Relaxed point defects in Li3AlIn2Te6 (I-42d)

Each is one defect in a periodic cell, named by the atoms that it adds and removes. Nearby atoms may have rearranged, and its site needn't be the most stable one. Unless it was free, the lattice is the bulk crystal's, which may come from another functional.

One interstitial Te atom (Al8In16Li24Te49, charge -1, atomic moments summing to 0.6 μB), loosely relaxed in r2SCAN+rVV10:
97
Lattice="-12.8203 0 0 -6.4101 -12.8203 0 3.2051 3.2051 18.4878" pbc="T T T"
Al -16.064 -9.659 0.007
Al -9.622 -9.682 0.017
Li -6.397 -6.4 0.019
Al -9.592 -3.214 -0.002
Li -12.885 -6.437 0.093
Te -15.229 -5.123 0.78
Te -8.127 -11.286 1.444
Te -14.506 -11.231 1.412
Te -11.06 -1.554 1.408
Te -11.111 -8.112 1.46
Te -4.768 -8.107 1.479
Te -8.147 -4.819 1.473
Te -4.853 -1.567 1.454
In -6.483 -9.662 3.021
Te -13.353 -5.434 3.025
In -6.459 -3.235 3.049
In -12.838 -9.676 3.053
Li -3.162 -0.121 3.066
Li -9.57 0.033 3.073
Li -3.137 -6.621 3.179
Li -9.866 -6.23 3.154
In -12.19 -3.007 3.486
Te -17.651 -11.257 4.618
Te -11.063 -11.227 4.594
Te -8.081 -7.957 4.559
Te -4.735 -4.818 4.583
Te -1.515 -1.633 4.662
Te -7.987 -1.528 4.679
Te -14.509 -8.408 4.85
Te -10.516 -4.457 5.174
In -12.747 -6.268 5.876
Li -9.596 -9.551 6.195
In -6.382 -6.429 6.169
Li -3.157 -3.23 6.176
In -6.31 0.079 6.214
Li -16.139 -9.866 6.345
In -0.051 0.062 6.295
Li -9.148 -2.834 6.746
Te -11.146 -7.888 7.683
Te -14.46 -4.871 7.704
Te -4.717 -8.026 7.774
Te -4.662 -1.574 7.775
Te -14.448 -11.28 7.881
Te -8.121 -11.163 7.867
Te -11.179 -1.482 7.921
Te -7.868 -4.88 7.976
Li -12.741 -9.544 9.165
Al -9.622 -6.41 9.19
Al -3.146 -6.432 9.153
Li -12.871 -3.23 9.22
Li -6.405 -9.561 9.298
Li -6.282 -3.132 9.344
Al -9.609 0.037 9.332
Al -3.202 0.01 9.264
Te -14.406 -7.93 10.652
Te -8.075 -7.902 10.704
Te -11.199 -4.887 10.651
Te -4.717 -4.937 10.654
Te -8.058 -1.539 10.733
Te -1.627 -1.512 10.716
Te -4.829 1.512 10.677
Te 1.63 1.572 10.743
In -9.646 -9.617 12.229
In -16.001 -9.55 12.277
Li -12.819 -6.396 12.261
Li -6.415 -6.372 12.256
In -9.64 -3.246 12.291
In -3.199 -3.245 12.262
Li -6.476 0.038 12.294
Li 0.026 -0.01 12.304
Te -11.264 -8.007 13.838
Te -4.803 -7.902 13.842
Te -4.931 -1.65 13.777
Te -1.593 1.603 13.806
Te -8.033 -4.882 13.885
Te -1.606 -4.875 13.864
Te -11.237 -1.603 13.895
Te -8.074 1.57 13.897
Li -3.374 0.064 15.161
In -6.42 -9.553 15.4
Li -9.649 -6.474 15.388
In -12.857 -9.619 15.471
Li -3.213 -6.392 15.469
In -12.875 -3.216 15.507
In -6.457 -3.238 15.515
Li -9.668 -0.025 15.475
Te -1.873 -1.477 16.78
Te -8.017 -7.933 17.015
Te -11.275 -5 16.988
Te -4.83 1.484 16.976
Te 1.46 1.514 16.993
Te -14.458 -7.975 17.063
Te -4.845 -4.907 17.087
Te -8.03 -1.527 17.096
Al -0.346 0.11 18.275
Li -9.674 -9.61 18.418
Li 3.135 3.128 18.474

One interstitial Al atom (Al9In16Li24Te48, charge +3), relaxed in r2SCAN+rVV10:
97
Lattice="-12.8203 0 0 -6.4101 -12.8203 0 3.2051 3.2051 18.4878" pbc="T T T"
Al -16.054 -9.79 0.004
Li -6.546 -6.499 0.035
Li -12.711 -6.324 0.021
Al -3.209 -3.016 0.01
Li -0.009 0.002 0.022
Al -3.221 -6.4 0.12
Te -8.097 -11.157 1.403
Te -11.164 -8.028 1.441
Te -8.085 -4.779 1.447
Te -11.156 -1.656 1.416
Te -14.474 -11.212 1.463
Te -4.673 -8.098 1.49
Te -14.575 -4.708 1.481
Te -4.78 -1.592 1.473
Li -9.624 -6.408 2.977
Li -9.645 0.002 3.017
Li -3.177 -0.003 3.019
In -12.783 -9.626 3.068
In -6.46 -3.189 3.079
In -6.709 -9.757 3.33
Li -3.207 -6.406 3.264
In -12.536 -3.063 3.341
Te -11.15 -11.251 4.611
Te -17.606 -11.219 4.634
Te -8.083 -1.558 4.624
Te -1.635 -1.599 4.647
Te -14.411 -8.023 4.654
Te -8.129 -7.896 4.702
Te -11.105 -4.919 4.714
Te -4.819 -4.782 4.661
Li -16.026 -9.596 6.191
Li -9.661 -9.619 6.21
Li -9.568 -3.197 6.215
Li -3.207 -3.218 6.217
In -6.409 0.013 6.238
In -12.829 -6.451 6.341
In -6.396 -6.377 6.328
In -0.002 0.007 6.313
Te -14.514 -11.214 7.778
Te -8.113 -11.2 7.808
Te -4.72 -8.018 7.81
Te -14.526 -4.824 7.819
Te -8.12 -4.82 7.848
Te -11.109 -1.596 7.802
Te -4.706 -1.566 7.784
Te -11.126 -8.031 7.863
Li -12.82 -3.201 9.233
Li -6.399 -3.18 9.214
Al -9.601 0.018 9.228
Al -3.218 0.023 9.246
Li -12.842 -9.638 9.28
Li -6.425 -9.598 9.271
Al -9.617 -6.426 9.286
Al -3.218 -6.421 9.254
Te -14.45 -7.922 10.693
Te -8.029 -7.923 10.736
Te -11.22 -4.891 10.685
Te -4.844 -4.916 10.656
Te -7.99 -1.478 10.656
Te -1.621 -1.506 10.659
Te -4.795 1.514 10.716
Te 1.615 1.512 10.666
In -3.258 -3.194 12.146
In -16.042 -9.618 12.233
In -9.578 -3.194 12.154
Li -0.047 0.052 12.249
In -9.627 -9.614 12.279
Li -12.797 -6.447 12.272
Li -6.432 -6.391 12.327
Li -6.404 0.002 12.316
Te -4.801 -7.965 13.843
Te -1.692 -4.9 13.763
Te -4.785 -1.586 13.846
Te -11.152 -1.481 13.763
Te -8.04 1.557 13.846
Te -11.22 -7.96 13.907
Te -8.058 -4.806 13.855
Te -1.618 1.554 13.902
In -12.84 -3.184 15.044
In -12.833 -9.65 15.415
In -6.43 -9.562 15.415
Li -9.507 -6.464 15.395
Li -3.238 -6.422 15.438
In -6.421 -3.194 15.414
Li -3.353 0.087 15.381
Li -9.607 0.033 15.451
Te -14.437 -7.967 17.007
Te -4.861 -4.901 16.996
Te -7.982 -1.495 17.003
Te 1.582 1.571 17.013
Te -8 -7.937 17.072
Te -11.39 -4.777 17.062
Te -1.472 -1.614 17.072
Te -4.85 1.542 17.075
Li -9.625 -9.611 18.473
Al -6.444 -6.368 18.465
Al -6.398 -0.03 18.472

One interstitial In atom (Al8In17Li24Te48, charge +3), loosely relaxed in r2SCAN+rVV10:
97
Lattice="-12.8203 0 0 -6.4101 -12.8203 0 3.2051 3.2051 18.4878" pbc="T T T"
Te -8.2 -4.872 1.325
Te -11.036 -1.542 1.321
Te -8.068 -11.195 1.408
Te -4.761 -8.041 1.412
Te -14.467 -4.678 1.428
Te -4.773 -1.729 1.428
Te -14.57 -11.16 1.485
Te -11.08 -8.073 1.485
In -12.823 -9.618 3.013
In -6.414 -9.622 3.008
Li -3.248 -6.536 3.028
In -6.758 -3.266 3
In -12.481 -3.146 2.996
Li -3.176 0.128 3.027
Li -9.632 -6.414 3.053
Li -9.608 0 3.052
In -3.209 -3.204 3.252
Te -17.62 -11.258 4.608
Te -11.206 -11.238 4.612
Te -14.439 -7.99 4.605
Te -8.023 -7.976 4.601
Te -4.972 -4.863 4.6
Te -1.446 -1.548 4.589
Te -11.128 -4.851 4.673
Te -8.107 -1.558 4.672
Li -15.985 -9.645 6.119
Li -9.649 -9.59 6.122
Li -9.618 -3.202 6.225
In -12.831 -6.438 6.267
Li -3.21 -3.206 6.32
In -6.403 0.027 6.269
In -6.573 -6.671 6.554
In 0.162 0.25 6.556
Te -14.536 -11.238 7.797
Te -4.625 -8.078 7.848
Te -11.107 -7.995 7.787
Te -14.517 -4.841 7.8
Te -4.709 -1.56 7.805
Te -8.182 -11.15 7.859
Te -8.11 -4.806 7.863
Te -11.12 -1.606 7.879
Li -12.82 -9.615 9.217
Li -6.398 -9.614 9.343
Al -9.658 -6.406 9.298
Al -3.177 -6.407 9.309
Li -12.873 -3.212 9.281
Li -6.361 -3.195 9.267
Al -9.567 -0.007 9.314
Al -3.231 0.005 9.318
Te -14.405 -7.937 10.69
Te -8.048 -7.909 10.7
Te -11.233 -4.877 10.696
Te -4.788 -4.902 10.693
Te -7.994 -1.544 10.71
Te -1.637 -1.512 10.709
Te -4.828 1.533 10.7
Te 1.656 1.506 10.718
In -16.001 -9.596 12.284
In -9.635 -9.608 12.265
Li -12.811 -6.422 12.306
Li -6.423 -6.396 12.295
In -9.612 -3.219 12.265
In -3.217 -3.212 12.282
Li -6.411 0 12.316
Li 0.005 -0.002 12.283
Te -4.796 -7.938 13.841
Te -1.621 -4.879 13.849
Te -11.219 -1.566 13.834
Te -1.601 1.565 13.825
Te -11.187 -7.948 13.875
Te -8.045 -4.874 13.868
Te -4.824 -1.577 13.868
Te -7.999 1.574 13.872
In -12.79 -9.601 15.424
In -6.436 -9.571 15.368
Li -3.21 -6.411 15.449
In -12.799 -3.247 15.374
In -6.446 -3.221 15.42
Li -9.63 0.009 15.375
Li -3.194 -0.004 15.369
Li -9.616 -6.407 15.486
Te -14.386 -7.938 17.015
Te -4.851 -4.883 17.012
Te -1.6 -1.57 16.969
Te -8.05 -1.509 16.996
Te -4.774 1.508 17
Te 1.591 1.573 16.969
Te -7.981 -7.953 17.059
Te -11.255 -4.868 17.062
Al -0.004 0.001 18.222
Li -3.205 -9.582 18.435
Li -9.778 -9.446 18.406
Li -9.46 -3.368 18.41
Li -3.208 -3.241 18.436
Al -6.413 -0.003 18.353
Al -12.844 -6.406 18.457
Al -6.391 -6.415 18.456

Te in place of one Li atom (Al8In16Li23Te49, charge -1), loosely relaxed in r2SCAN+rVV10:
96
Lattice="-12.8203 0 0 -6.4101 -12.8203 0 3.2051 3.2051 18.4878" pbc="T T T"
Li -6.453 -6.499 0.032
Te -11.521 -7.766 1.292
Te -14.525 -11.219 1.414
Te -4.646 -8.082 1.403
Te -11.123 -1.619 1.354
Te -7.057 -11.931 1.515
Te -8.085 -4.803 1.457
Te -14.558 -4.72 1.467
Te -4.725 -1.581 1.476
Te -9.197 -10.26 1.824
Li -9.552 -6.646 2.936
In -12.845 -9.629 2.975
Li -3.169 -6.449 3.031
In -12.719 -3.216 2.98
In -6.376 -3.224 3.035
Li -9.578 -0.093 3.036
Li -2.977 -0.051 3.014
In -5.981 -9.895 3.077
Te -7.805 -8.193 4.514
Te -11.091 -4.91 4.531
Te -11.247 -11.308 4.61
Te -14.447 -8.043 4.644
Te -4.728 -4.842 4.613
Te -8.045 -1.678 4.651
Te -1.524 -1.706 4.703
Te -17.239 -11.314 4.89
Li -9.557 -9.669 6.063
In -6.36 -6.502 6.169
In -12.759 -6.43 6.169
Li -9.617 -3.296 6.182
Li -3.174 -3.262 6.205
In 0.118 -0.057 6.24
In -6.442 -0.03 6.252
Li -15.845 -9.579 6.389
Te -8.062 -11.289 7.738
Te -11.061 -8.038 7.729
Te -8.051 -4.898 7.75
Te -4.685 -8.014 7.835
Te -14.452 -4.874 7.781
Te -4.703 -1.632 7.776
Te -14.423 -11.278 7.942
Te -11.071 -1.66 7.857
Li -6.39 -9.673 9.213
Al -9.571 -6.457 9.206
Al -3.163 -6.428 9.24
Li -6.406 -3.247 9.212
Al -3.163 -0.051 9.189
Li -12.725 -9.584 9.274
Li -12.797 -3.263 9.252
Al -9.592 -0.041 9.29
Te -4.72 1.477 10.645
Te -7.987 -7.963 10.663
Te -14.42 -7.943 10.696
Te -11.165 -4.95 10.672
Te -4.761 -4.907 10.664
Te -8.001 -1.559 10.705
Te -1.584 -1.546 10.665
Te 1.635 1.489 10.703
In -9.556 -9.669 12.236
In -9.631 -3.213 12.249
In -3.205 -3.2 12.239
In -16.002 -9.638 12.282
Li -12.858 -6.378 12.287
Li -6.378 -6.433 12.269
Li -6.411 0.038 12.256
Li 0.011 -0.028 12.292
Te -11.268 -8.054 13.719
Te -7.978 -4.819 13.802
Te -4.771 -1.498 13.8
Te -4.79 -7.988 13.856
Te -1.657 -4.846 13.878
Te -11.211 -1.571 13.878
Te -8.013 1.531 13.877
Te -1.563 1.534 13.869
Li -9.729 -6.384 15.181
In -12.865 -3.194 15.442
In -6.408 -3.114 15.362
Li -3.165 -0.018 15.45
In -12.803 -9.617 15.454
In -6.382 -9.626 15.475
Li -3.19 -6.477 15.497
Li -9.693 0.095 15.503
Te -8.202 -7.921 16.789
Te -11.241 -4.916 16.91
Te -4.939 -4.871 16.951
Te -7.964 -1.462 16.987
Te -4.782 1.51 17.016
Te -14.384 -8.033 17.056
Te -1.598 -1.546 17.083
Te 1.576 1.635 17.162
Al -6.898 -6.123 18.14
Li -9.882 -2.979 18.251
Al -12.798 -6.448 18.381
Li -9.6 -9.595 18.478
Al -6.358 0.003 18.479
Al -0.028 0.058 18.48

Te in place of one Li atom (Al8In16Li23Te49, charge -3), loosely relaxed in r2SCAN+rVV10:
96
Lattice="-12.8203 0 0 -6.4101 -12.8203 0 3.2051 3.2051 18.4878" pbc="T T T"
Li -12.783 -12.646 0.052
Li -6.636 -6.356 0.052
Al -9.561 -2.896 0.155
Te -11.205 -7.96 1.327
Te -8.188 -11.162 1.428
Te -14.603 -11.089 1.435
Te -4.841 -7.981 1.434
Te -14.536 -4.718 1.396
Te -4.721 -1.524 1.522
Te -8.128 -4.604 1.567
Te -11.13 -1.336 1.599
In -12.874 -9.498 2.942
In -12.822 -3.116 2.923
In -6.481 -9.597 2.996
Li -9.664 -6.375 2.966
Li -3.257 -6.342 2.983
In -6.365 -3.139 3.105
Li -3.221 0.081 3.119
Li -9.598 0.196 3.208
Te -11.204 -4.75 4.538
Te -11.266 -11.113 4.591
Te -8.097 -7.962 4.593
Te -14.524 -7.932 4.583
Te -1.663 -1.601 4.604
Te -17.697 -11.12 4.713
Te -4.747 -4.791 4.687
Te -8.062 -1.535 4.658
In -12.843 -6.333 6.149
Li -16.029 -9.555 6.206
Li -9.617 -9.605 6.17
In -6.428 -6.42 6.228
Li -9.648 -3.182 6.165
Li -3.166 -3.191 6.233
In -6.448 0.09 6.237
In -0.063 -0.021 6.255
Te -11.21 -7.989 7.685
Te -4.725 -1.519 7.716
Te -14.587 -11.224 7.826
Te -8.149 -11.249 7.795
Te -4.721 -7.972 7.83
Te -14.428 -4.768 7.829
Te -8.153 -4.844 7.76
Te -11.168 -1.602 7.796
Li -6.386 -3.199 9.107
Li -6.325 -9.793 9.235
Li -12.864 -9.581 9.223
Al -9.688 -6.457 9.181
Al -3.142 -6.376 9.226
Al -9.641 -0.052 9.295
Al -3.297 0.024 9.294
Li -12.853 -3.068 9.424
Te -8.178 -8.15 10.438
Te -4.739 -4.846 10.565
Te -7.98 -1.595 10.608
Te -14.448 -7.924 10.71
Te -11.172 -4.903 10.675
Te -4.91 1.547 10.696
Te -1.704 -1.361 10.772
Te 1.623 1.372 10.801
Li -6.014 -6.999 11.694
In -9.105 -3.708 12.14
In -15.925 -9.785 12.275
Li -12.882 -6.328 12.327
In -3.254 -3.137 12.275
Li -6.409 -0.097 12.305
In -9.7 -9.607 12.355
Te -7.478 -5.613 13.339
Te -12.062 -1.134 13.639
Te -1.56 1.471 13.645
Te -4.723 -8.142 13.819
Te -11.267 -7.863 13.899
Te -1.721 -4.821 13.883
Te -4.917 -1.66 13.939
Te -7.949 1.477 13.954
Te -9.412 -2.656 14.648
Li -9.523 -6.007 15.199
In -6.772 -3.417 15.231
In -6.558 -9.662 15.344
Li -9.888 -0.064 15.314
Li -3.357 -6.374 15.411
In -0.197 -2.962 15.384
Li -3.255 0.057 15.389
In -12.836 -9.547 15.474
Te -8.076 -7.84 16.915
Te -14.507 -7.894 17.021
Te -11.437 -4.789 16.988
Te -4.965 -4.814 16.991
Te 1.471 1.581 17.043
Te -4.745 1.714 17.091
Te -1.785 -1.451 17.197
Te -7.82 -1.178 17.282
Li -9.613 -3.014 18.239
Al -6.471 -6.385 18.393
Al -12.938 -6.327 18.429
Li -3.276 -9.59 18.474
Al -0.098 0.063 18.48

Te in place of one Li atom (Al8In16Li23Te49, charge -2, atomic moments summing to 0.6 μB), loosely relaxed in r2SCAN+rVV10:
96
Lattice="-12.8203 0 0 -6.4101 -12.8203 0 3.2051 3.2051 18.4878" pbc="T T T"
Li -6.474 -12.754 0.003
Li -12.813 -12.682 0.023
Al -3.318 -3.131 0.027
Li -6.642 -6.404 0.073
Al -9.589 -3.007 0.112
Te -14.592 -11.108 1.421
Te -8.194 -11.138 1.411
Te -11.212 -7.967 1.356
Te -4.821 -7.986 1.428
Te -14.562 -4.715 1.422
Te -4.76 -1.52 1.526
Te -11.145 -1.421 1.53
Te -8.159 -4.661 1.567
In -6.472 -9.602 2.989
In -12.881 -9.519 2.958
Li -9.683 -6.405 3.009
Li -3.266 -6.351 2.999
In -12.835 -3.131 2.956
In -6.409 -3.144 3.094
Li -9.607 0.124 3.141
Li -3.225 0.083 3.098
Te -11.258 -11.123 4.587
Te -8.085 -7.982 4.596
Te -14.52 -7.94 4.587
Te -11.208 -4.763 4.559
Te -1.661 -1.58 4.605
Te -17.663 -11.149 4.658
Te -4.771 -4.786 4.665
Te -8.071 -1.543 4.672
Li -16.036 -9.572 6.184
Li -9.603 -9.626 6.16
In -12.835 -6.359 6.164
In -6.414 -6.436 6.218
Li -9.645 -3.198 6.174
Li -3.153 -3.209 6.201
In -0.042 0.005 6.241
In -6.431 0.084 6.237
Te -11.191 -8.026 7.692
Te -4.662 -1.509 7.698
Te -14.566 -11.208 7.815
Te -8.11 -11.215 7.808
Te -4.716 -7.988 7.828
Te -8.142 -4.869 7.753
Te -14.436 -4.789 7.823
Te -11.161 -1.595 7.782
Li -6.336 -3.211 9.026
Li -12.862 -9.576 9.235
Al -9.669 -6.486 9.166
Al -3.149 -6.389 9.223
Li -6.314 -9.762 9.292
Al -9.633 -0.033 9.259
Al -3.228 0.023 9.282
Li -12.852 -3.084 9.37
Te -8.12 -8.075 10.536
Te -7.909 -1.573 10.509
Te -11.176 -4.924 10.628
Te -4.739 -4.832 10.562
Te -14.454 -7.919 10.725
Te -4.873 1.536 10.669
Te -1.641 -1.363 10.781
Te -11.195 1.341 10.813
Li -6.004 -6.879 11.826
In -9.074 -3.677 11.962
In -3.228 -3.135 12.245
In -15.964 -9.764 12.263
In -9.673 -9.642 12.307
Li -12.829 -6.361 12.337
Li -6.413 -0.076 12.278
Te -7.531 -5.466 13.447
Te -1.557 1.499 13.714
Te -12.05 -1.05 13.814
Te -4.72 -8.118 13.858
Te -11.232 -7.937 13.895
Te -1.685 -4.811 13.869
Te -4.881 -1.609 13.896
Te -7.969 1.482 13.923
Te -9.623 -2.602 14.407
Li -9.587 -6.091 15.223
In -6.791 -3.24 15.252
In -6.54 -9.628 15.392
Li -3.34 -6.332 15.428
Li -9.81 0.014 15.431
Li -3.255 0.065 15.395
In -12.856 -9.576 15.473
In -0.267 -2.978 15.482
Te -8.09 -7.833 16.931
Te -14.489 -7.882 17.01
Te -11.416 -4.776 16.98
Te -4.999 -4.774 16.963
Te 1.464 1.609 17.1
Te -4.794 1.651 17.081
Te -1.832 -1.433 17.246
Te -7.924 -1.27 17.217
Al -6.478 -6.355 18.389
Al -12.914 -6.334 18.435
Li -9.667 -3.073 18.351

Li in place of one Te atom (Al8In16Li25Te47, charge +1), relaxed in r2SCAN+rVV10:
96
Lattice="-12.8203 0 0 -6.4101 -12.8203 0 3.2051 3.2051 18.4878" pbc="T T T"
Al -9.544 -9.623 0.031
Al -16.099 -9.721 0.09
Li -6.361 -6.631 0.263
Te -14.426 -11.236 1.447
Te -11.098 -8.021 1.42
Te -8.164 -4.825 1.441
Te -11.178 -1.641 1.405
Te -4.784 -1.647 1.378
Te -8.134 -11.281 1.508
Te -14.537 -4.806 1.452
Te -4.8 -8.436 1.793
Li -9.12 -0.495 2.654
In -6.357 -3.334 2.922
In -12.751 -9.613 2.989
Li -3.285 -6.474 2.982
In -12.861 -3.205 3.017
Li -3.283 -0.096 3.002
Li -9.639 -6.438 3.094
In -6.422 -10.122 3.477
Te -14.376 -7.935 4.522
Te -11.093 -11.175 4.602
Te -8.006 -8.047 4.605
Te -4.744 -4.813 4.624
Te -11.156 -4.74 4.623
Te -1.627 -1.546 4.597
Te -7.904 -1.705 4.729
In -0.12 0.612 5.655
Li -9.536 0.108 5.951
Li -9.678 -9.455 6.218
In -6.452 -6.385 6.198
In -12.805 -6.332 6.206
Li -3.2 -3.138 6.164
In -6.211 0.013 6.217
Li -9.716 -3.148 6.307
Li -15.7 -9.198 6.429
Te -11.308 -1.161 7.489
Te -14.486 -11.24 7.73
Te -8.15 -11.116 7.722
Te -4.788 -7.958 7.82
Te -11.19 -7.924 7.83
Te -8.12 -4.801 7.797
Te -1.737 -4.799 7.758
Te -4.68 -1.586 7.864
Li -12.819 -3.073 9.043
Al -3.231 -6.369 9.243
Al -9.73 0.08 9.223
Al -3.131 0.054 9.22
Li -12.809 -9.573 9.278
Li -6.504 -9.558 9.255
Al -9.647 -6.356 9.264
Li -6.46 -3.172 9.265
Te -11.253 -4.771 10.605
Te -8.161 -1.473 10.625
Te -14.47 -7.898 10.668
Te -8.08 -7.863 10.727
Te -4.792 -4.845 10.686
Te -1.563 -1.474 10.661
Te -4.761 1.528 10.664
Te 1.566 1.598 10.69
Li -12.799 -6.369 12.239
In -3.169 -3.166 12.241
Li -6.43 -0.013 12.222
In -16.041 -9.574 12.275
In -9.646 -9.585 12.294
Li -6.415 -6.362 12.313
In -9.682 -3.173 12.289
Li 0.005 0.029 12.336
Te -1.605 -4.848 13.833
Te -4.82 -1.562 13.83
Te -8.017 1.566 13.814
Te -4.819 -7.955 13.876
Te -11.245 -7.943 13.882
Te -8.057 -4.821 13.87
Te -11.266 -1.573 13.933
Te -1.639 1.576 13.884
In -12.85 -9.618 15.441
Li -3.182 -6.411 15.438
Li -9.598 0.004 15.417
In -6.42 -9.611 15.457
Li -9.654 -6.377 15.499
In -12.87 -3.249 15.509
In -6.38 -3.227 15.455
Li -3.192 -0.073 15.467
Te -7.948 -7.892 17.048
Te -8.006 -1.553 17.015
Te -4.855 1.494 17.011
Te 1.538 1.465 17.014
Te -14.443 -7.984 17.059
Te -11.345 -4.941 17.148
Te -4.777 -4.891 17.063
Te -1.659 -1.648 17.15
Li -9.602 -9.618 18.376
Al -6.441 -0.024 18.442
Li -9.645 -3.228 18.478
Al -0.034 -0.053 18.462
Li 3.124 3.172 18.472

Li in place of one Te atom (Al8In16Li25Te47, charge +3), relaxed in r2SCAN+rVV10:
96
Lattice="-12.8203 0 0 -6.4101 -12.8203 0 3.2051 3.2051 18.4878" pbc="T T T"
Li -12.827 -12.598 0.024
Li -12.898 -6.355 0.014
Te -8.179 -11.182 1.328
Te -11.105 -7.969 1.38
Te -4.691 -7.9 1.436
Te -8.18 -4.775 1.447
Te -4.793 -1.575 1.409
Te -14.608 -4.767 1.466
Te -11.185 -1.627 1.487
Te -14.645 -11.064 1.663
Li -8.548 -0.96 1.79
In -6.837 -9.133 2.536
In -12.69 -9.512 3.017
In -12.844 -3.27 3.007
In -6.428 -3.218 2.984
Li -3.267 0.046 3
Li -9.634 -6.416 3.091
Li -3.182 -6.397 3.18
Te -1.676 -1.573 4.544
Te -8.074 -1.497 4.539
Li -15.114 -11.241 4.602
Te -11.157 -11.218 4.622
Te -11.219 -4.833 4.623
Te -4.822 -4.775 4.617
Te -14.477 -8.116 4.692
Te -8.091 -8.047 4.696
Li -9.588 -3.213 6.072
In -12.823 -6.401 6.243
In -6.433 -6.349 6.23
Li -3.223 -3.207 6.153
In -6.286 -0.105 6.221
Li -9.662 -9.682 6.252
In -0.412 -0.503 6.701
Li -14.986 -8.663 7.422
Te -14.662 -11.378 7.566
Te -11.2 -8.049 7.814
Te -4.783 -7.976 7.773
Te -8.194 -4.856 7.775
Te -1.753 -4.841 7.783
Te -11.104 -1.738 7.831
Te -8.153 -11.266 7.917
Te -4.699 -1.651 7.856
Li -12.843 -9.833 9.193
Li -6.489 -3.262 9.229
Li -6.377 -9.62 9.284
Al -9.673 -6.454 9.262
Al -3.339 -6.355 9.275
Li -12.87 -3.327 9.326
Al -9.669 -0.03 9.273
Al -3.286 -0.03 9.385
Te -14.511 -7.999 10.519
Te -8.077 -7.979 10.66
Te -11.216 -4.95 10.733
Te -4.859 -4.861 10.75
Te -1.647 -1.56 10.714
Te -8.051 -1.526 10.657
Te 1.6 1.485 10.7
Te -4.867 1.476 10.784
Li -12.918 -6.485 12.222
In -16.028 -9.63 12.26
In -9.658 -9.606 12.303
Li -6.478 -6.455 12.284
In -9.645 -3.2 12.262
In -3.238 -3.203 12.34
Li -0.048 -0.016 12.316
Li -6.496 -0.049 12.36
Te -4.823 -7.984 13.829
Te -8.033 -4.837 13.836
Te -11.292 -7.968 13.851
Te -1.628 -4.888 13.86
Te -11.256 -1.584 13.857
Te -4.816 -1.524 13.912
Te -8.046 1.574 13.905
Te -1.658 1.551 13.878
In -6.428 -9.626 15.413
Li -3.256 -6.408 15.426
Li -9.709 -6.346 15.363
In -12.851 -3.23 15.441
In -6.447 -3.192 15.422
Li -9.712 0.031 15.427
In -12.854 -9.591 15.483
Li -3.282 0.089 15.526
Te -8.059 -7.882 16.914
Te -4.846 -4.849 17.024
Te -8.08 -1.531 16.987
Te -1.599 -1.489 16.992
Te -14.447 -7.898 17.06
Te -11.263 -4.88 17.075
Te 1.544 1.563 17.072
Te -4.907 1.598 17.207
Al -6.491 -6.385 18.337
Li -3.245 -3.093 18.43
Li -16.004 -9.616 18.475
Al -12.875 -6.383 18.462
Al -6.557 -0.042 18.456
Al -0.057 0.029 18.454

Li in place of one Te atom (Al8In16Li25Te47, charge -1), relaxed in r2SCAN+rVV10:
96
Lattice="-12.8203 0 0 -6.4101 -12.8203 0 3.2051 3.2051 18.4878" pbc="T T T"
Li -12.85 -12.788 0.017
Li -6.504 -12.734 0.019
Al -9.62 -9.64 0.049
Li -12.849 -6.355 0.04
Li -6.432 -6.383 0.003
Al -9.653 -3.167 0.028
Al -3.227 -3.172 0.018
Te -14.542 -11.115 1.412
Te -11.145 -7.997 1.447
Te -4.726 -7.959 1.386
Te -11.178 -1.575 1.446
Te -8.124 -11.14 1.503
Te -8.183 -4.799 1.476
Te -14.536 -4.724 1.492
Te -4.748 -1.587 1.472
In -5.676 -10.248 3.048
In -12.827 -9.586 3.007
Li -3.281 -6.375 3.043
In -6.424 -3.249 2.97
Li -9.849 0.282 2.975
In -12.877 -3.112 3.089
Li -3.114 -0.031 3.078
Li -9.484 -6.626 3.187
Te -7.691 -8.324 4.445
Te -8.108 -1.488 4.519
Te -11.16 -11.175 4.597
Te -14.525 -8.045 4.619
Te -11.205 -4.856 4.558
Te -4.821 -4.727 4.686
Te -1.422 -1.388 4.755
In 0.425 0.598 6.013
Li -16.175 -9.67 6.133
Li -9.495 -9.53 6.112
In -6.473 -6.528 6.116
Li -3.121 -3.056 6.117
In -12.855 -6.413 6.183
Li -9.662 -3.249 6.184
In -6.349 0.01 6.157
Li -9.734 -0.133 6.269
Te -11.145 -8.008 7.733
Te -8.11 -4.892 7.73
Te -14.585 -11.308 7.762
Te -8.148 -11.247 7.752
Te -4.756 -8.02 7.791
Te -14.556 -4.835 7.751
Te -4.765 -1.601 7.786
Te -11.153 -1.646 7.902
Li -6.485 -9.664 9.216
Li -12.843 -9.607 9.193
Al -9.645 -6.426 9.199
Al -3.223 -6.434 9.207
Li -6.457 -3.257 9.204
Al -3.23 0.028 9.186
Li -12.881 -3.261 9.267
Al -9.626 -0.13 9.344
Te -14.454 -7.931 10.673
Te -8.066 -7.922 10.671
Te -11.207 -4.927 10.692
Te -4.796 -4.912 10.666
Te -1.674 -1.509 10.66
Te -4.85 1.501 10.668
Te 1.634 1.507 10.686
Te -7.958 -1.539 10.769
In -9.668 -9.612 12.226
In -3.233 -3.199 12.25
In -16.043 -9.608 12.275
Li -12.854 -6.407 12.307
Li -6.431 -6.415 12.275
In -9.626 -3.225 12.264
Li -0.047 0.016 12.258
Li -6.406 0.035 12.377
Te -11.244 -1.548 13.814
Te -1.631 1.593 13.839
Te -11.254 -7.986 13.856
Te -4.831 -7.966 13.866
Te -8.004 -4.835 13.863
Te -1.628 -4.819 13.872
Te -4.813 -1.576 13.89
Te -8.04 1.596 13.909
Li -9.618 -6.419 15.384
Li -9.663 0 15.433
Li -3.22 0.035 15.427
In -12.854 -9.574 15.514
In -6.454 -9.593 15.474
Li -3.226 -6.397 15.458
In -12.833 -3.162 15.457
In -6.425 -3.202 15.5
Te -8.034 -7.899 17.037
Te -11.171 -4.829 16.959
Te -8.016 -1.484 17.05
Te -1.598 -1.472 17.035
Te 1.552 1.537 17.035
Te -14.387 -7.856 17.082
Te -4.859 -4.889 17.065
Te -4.845 1.527 17.06
Al -12.799 -6.235 18.46
